Relaxed surfaces of MnCoB2 (Pmc21)

Miller indices refer to the conventional cell with roughly a = 3.0 Å, b = 4.0 Å, c = 5.3 Å. A slab's termination, or an adsorbate's site, needn't be the most stable one. Unless it was free, the lattice is the bulk crystal's, which may come from another functional.

A (102) slab (24 B, 12 Co and 12 Mn atoms, net moment 35.2 μB), relaxed in r2SCAN with the first 16 atoms held:
48
Lattice="3.9741 0 0 0 8.0559 0 0 0 25.0441" pbc="T T F"
B 3.408 3.333 11.151
B 0.566 7.361 11.151
Mn 0.497 1.458 11.302
Mn 3.477 5.486 11.302
Co 1.453 3.866 11.735
Co 2.521 7.894 11.735
B 2.471 1.991 11.888
B 1.503 6.019 11.888
B 3.408 1.133 13.156
B 0.566 5.161 13.156
Mn 3.477 3.285 13.308
Mn 0.497 7.313 13.308
Co 1.453 1.666 13.741
Co 2.521 5.694 13.741
B 1.503 3.819 13.893
B 2.471 7.847 13.893
Mn 3.444 1.687 7.207
B 0.525 3.612 7.181
Mn 0.53 5.715 7.207
B 3.449 7.64 7.181
Co 1.444 0.073 7.796
B 1.439 2.28 7.763
Co 2.53 4.101 7.796
B 2.535 6.308 7.763
B 0.577 1.475 9.131
B 3.398 5.503 9.131
Mn 0.513 3.619 9.326
Mn 3.461 7.647 9.326
Co 2.538 2.056 9.681
Co 1.436 6.084 9.681
B 1.507 0.159 9.892
B 2.467 4.187 9.892
B 0.55 2.984 15.149
B 3.424 7.012 15.149
Mn 3.463 1.107 15.33
Mn 0.511 5.134 15.33
Co 2.527 3.551 15.783
Co 1.447 7.579 15.783
B 1.432 1.655 15.903
B 2.542 5.683 15.903
B 0.545 0.853 17.396
Mn 0.502 3.034 17.37
B 3.429 4.881 17.396
Mn 3.472 7.062 17.37
Co 2.499 1.428 17.547
Co 1.475 5.456 17.547
B 2.47 3.532 17.909
B 1.504 7.56 17.909

A (112) slab (24 B, 12 Co and 12 Mn atoms, net moment 37.9 μB), relaxed in r2SCAN with the first 16 atoms held:
48
Lattice="4.9655 0 0 -1.3958 7.2218 0 0 0 24.2048" pbc="T T F"
Co 0.271 4.179 10.721
B 1.203 6.12 10.879
B 1.835 2.811 11.079
Co 4.306 0.146 11.202
Mn 2.783 4.744 11.246
B 0.193 2.126 11.315
B -0.44 5.974 11.589
Mn 1.794 0.739 11.694
Co 3.451 2.607 12.511
B -0.582 4.548 12.67
B 0.05 1.239 12.87
Mn 0.998 3.172 13.036
Co 1.125 5.795 12.992
B 3.373 0.554 13.106
B 2.741 4.402 13.38
Mn 3.579 6.389 13.484
B 1.103 2.033 7.237
Co 0.328 0.094 7.357
Mn 2.686 0.643 7.547
B 0.389 5.863 7.487
Co 2.773 3.202 7.749
B 3.783 5.203 7.666
B 4.438 1.902 7.768
Mn 0.328 3.839 8.102
Co 2.075 5.709 8.668
B 4.319 0.459 9.033
B 3.593 4.377 9.289
Co 1.079 1.635 9.401
B 1.929 3.737 9.541
Mn -0.404 6.268 9.474
B 2.753 0.26 9.775
Mn 3.56 2.29 9.894
Co 1.664 1.057 14.393
B 2.568 3.01 14.432
B 1.857 6.871 14.649
Mn 4.208 1.621 14.806
Co -0.675 4.201 14.776
B 0.23 6.185 14.904
B 0.976 2.87 15.211
Mn 1.793 4.859 15.407
Co 3.524 6.804 16.023
B 0.847 1.485 16.426
B -0.047 5.356 16.445
Co 2.656 2.659 16.451
Mn 2.495 0.055 16.716
B 3.372 4.681 16.692
B 4.196 1.325 16.975
Mn 0.034 3.326 17.118
